Relaxed point defects in Nb2O5 (C2/c)

Each is one defect in a periodic cell, named by the atoms that it adds and removes. Nearby atoms may have rearranged, and its site needn't be the most stable one. Unless it was free, the lattice is the bulk crystal's, which may come from another functional.

One Nb vacancy (Nb23O60, net moment 1 μB), relaxed in r2SCAN:
83
Lattice="4.9682 -7.3391 5.4239 4.9682 7.3391 5.4239 7.078 0 21.6328" pbc="T T T"
O 1.81 0.261 3.607
Nb 3.615 -3.669 4.038
Nb 3.496 1.173 4.027
O 2.601 -2.159 4.729
O 3.588 0.256 5.615
O 4.658 -1.968 6.766
Nb 2.873 -1.271 6.756
O 4.67 2.925 6.788
O 5.762 -5.729 7.099
O 5.408 -4.686 7.848
O 5.723 0.246 7.923
O 5.774 5.137 7.937
O 2.848 -0.292 8.289
O 6.709 -2.185 8.778
O 6.759 2.758 8.815
Nb 8.559 -1.21 9.442
Nb 5.729 1.244 9.416
O 3.931 1.942 9.429
Nb 5.766 6.096 9.473
Nb 5.737 -3.583 9.66
O 7.502 -4.576 10.146
O 7.514 0.309 10.093
O 5.004 -0.254 10.605
O 8.514 -2.206 10.952
O 8.558 2.658 10.953
O 5.97 -2.81 11.425
O 6.008 2.108 11.523
Nb 7.634 1.269 12.135
Nb 7.876 -3.751 12.152
Nb 4.898 -1.171 12.15
O 9.738 0.748 12.276
O 6.807 -5.231 12.829
O 6.853 -0.368 12.778
O 6.855 4.523 12.837
O 7.813 -2.714 13.62
O 7.755 2.117 13.699
Nb 7.185 -1.151 14.827
O 8.937 4.311 14.848
O 8.955 -0.504 14.875
Nb 7.089 3.675 14.879
O 6.115 0.321 15.507
O 9.993 -2.722 16.103
O 9.978 2.116 16.091
O 7.072 -2.211 16.254
O 7.104 2.682 16.387
O 10.992 -0.384 16.995
Nb 6.405 1.144 17.544
O 8.183 5.393 17.507
O 8.182 -4.38 17.562
O 8.191 0.46 17.582
Nb 9.982 1.135 17.61
Nb 9.898 -3.585 17.684
O 9.275 -7.057 18.748
O 9.291 -2.169 18.829
O 9.272 2.663 18.844
O 10.275 5.268 19.508
O 10.265 -4.559 19.647
O 10.278 0.339 19.643
Nb 9.416 3.802 20.235
O 7.46 -0.474 20.321
Nb 12.106 1.217 20.286
Nb 9.25 -1.111 20.414
O 11.113 -2.154 20.905
O 10.932 2.708 20.992
O 8.552 -2.781 21.459
O 12.127 0.286 21.808
O 9.682 -0.515 22.215
O 9.504 4.43 22.297
Nb 11.267 -1.233 22.972
Nb 11.317 3.56 23.014
O 10.382 -2.853 23.655
O 10.512 2.148 23.813
O 11.37 4.696 24.447
O 11.361 -5.22 24.481
O 11.376 -0.335 24.533
Nb 14.207 1.265 25.742
O 12.519 -3.122 25.783
O 12.459 1.859 25.758
O 13.556 -0.36 26.865
O 14.533 2.053 27.733
Nb 13.52 -1.308 28.388
Nb 13.549 3.618 28.405
O 15.293 -0.378 29.047
